Relaxed point defects in Hf3Zn3N (Fd-3m)

Each is one defect in a periodic cell, named by the atoms that it adds and removes. Nearby atoms may have rearranged, and its site needn't be the most stable one. Unless it was free, the lattice is the bulk crystal's, which may come from another functional.

One interstitial N atom (Hf48N17Zn48, net moment 2.4 μB), relaxed in r2SCAN with the lattice free:
113
Lattice="0 0 -11.9463 11.9463 0 0 0 -11.9463 0" pbc="T T T"
N 6.005 -11.917 -11.912
Zn 2.976 -8.952 -11.943
Zn 5.974 -5.998 -11.943
N 2.944 -3.032 -11.912
Zn 8.971 -3.001 -11.943
Zn 11.925 -0.003 -11.943
Zn 2.436 -11.41 -11.404
Zn 0.508 -9.481 -11.424
Zn 8.442 -5.469 -11.424
Zn 6.513 -3.54 -11.404
Hf 10.448 -7.475 -11.207
Hf 4.475 -1.502 -11.211
Hf 5.217 -10.47 -10.464
Hf 9.678 -10.468 -10.463
Hf 7.454 -8.245 -10.463
Hf 1.495 -6.705 -10.463
Hf 3.732 -4.479 -10.464
Hf 11.218 -4.481 -10.463
Hf 1.497 -2.244 -10.464
Hf 7.452 -0.759 -10.464
Hf 4.475 -7.475 -9.689
Hf 10.448 -1.502 -9.689
Zn 0.508 -11.43 -9.475
Zn 2.456 -9.481 -9.475
Zn 6.493 -5.469 -9.475
Zn 8.442 -3.52 -9.475
N 5.965 -8.968 -8.962
Zn 11.938 -8.965 -8.959
N 2.985 -5.982 -8.962
Zn 8.958 -5.985 -8.959
N 11.941 -2.992 -8.962
N 8.955 -0.012 -8.962
Zn 5.974 -3.001 -8.946
Zn 2.976 -0.003 -8.946
Zn 9.47 -8.452 -8.447
Zn 11.425 -6.497 -8.447
Zn 3.504 -2.473 -8.443
Zn 5.446 -0.531 -8.443
Hf 7.454 -10.468 -8.239
Hf 1.495 -4.481 -8.239
Hf 10.448 -11.213 -7.469
Hf 4.475 -9.695 -7.469
Hf 2.239 -7.475 -7.469
Hf 6.71 -7.475 -7.469
Hf 4.475 -5.254 -7.469
Hf 10.448 -3.737 -7.469
Hf 0.722 -1.502 -7.469
Hf 8.227 -1.502 -7.469
Hf 1.495 -10.468 -6.699
Hf 7.454 -4.481 -6.699
Zn 11.425 -8.452 -6.491
Zn 9.47 -6.497 -6.491
Zn 5.446 -2.473 -6.495
Zn 3.504 -0.531 -6.495
N 2.985 -8.968 -5.976
Zn 8.958 -8.965 -5.979
N 5.965 -5.982 -5.976
Zn 11.938 -5.985 -5.979
Zn 2.976 -3.001 -5.992
N 8.955 -2.992 -5.976
Zn 5.974 -0.003 -5.992
N 11.941 -0.012 -5.976
Zn 8.442 -11.43 -5.463
Zn 6.493 -9.481 -5.463
Zn 2.456 -5.469 -5.463
Zn 0.508 -3.52 -5.463
Hf 4.475 -7.475 -5.249
Hf 10.448 -1.502 -5.249
Hf 3.732 -10.47 -4.474
Hf 11.218 -10.468 -4.475
Hf 1.495 -8.245 -4.475
Hf 7.454 -6.705 -4.475
Hf 5.217 -4.479 -4.474
Hf 9.678 -4.481 -4.475
Hf 7.452 -2.244 -4.474
Hf 1.497 -0.759 -4.474
Hf 10.448 -7.475 -3.731
Hf 4.475 -1.502 -3.727
Zn 6.513 -11.41 -3.534
Zn 8.442 -9.481 -3.514
Zn 0.508 -5.469 -3.514
Zn 2.436 -3.54 -3.534
N 2.944 -11.917 -3.026
Zn 5.974 -8.952 -2.995
N 11.941 -8.968 -2.986
Zn 2.976 -5.998 -2.995
N 8.955 -5.982 -2.986
N 6.005 -3.032 -3.026
Zn 11.925 -3.001 -2.995
Zn 8.971 -0.003 -2.995
Zn 3.504 -8.448 -2.467
Zn 5.446 -6.501 -2.467
Zn 9.474 -2.473 -2.467
Zn 11.421 -0.531 -2.467
Hf 1.497 -10.47 -2.239
Hf 7.452 -4.479 -2.239
Hf 4.475 -11.217 -1.496
Hf 10.448 -9.695 -1.496
Hf 0.722 -7.475 -1.496
Hf 8.227 -7.475 -1.496
Hf 10.448 -5.254 -1.496
Hf 4.475 -3.733 -1.496
Hf 2.243 -1.502 -1.496
N 4.475 -1.502 -1.496
Hf 6.706 -1.502 -1.496
Hf 7.452 -10.47 -0.753
Hf 1.497 -4.479 -0.753
Zn 5.446 -8.448 -0.525
Zn 3.504 -6.501 -0.525
Zn 11.421 -2.473 -0.525
Zn 9.474 -0.531 -0.525
N 8.955 -8.968 -0.006
N 11.941 -5.982 -0.006
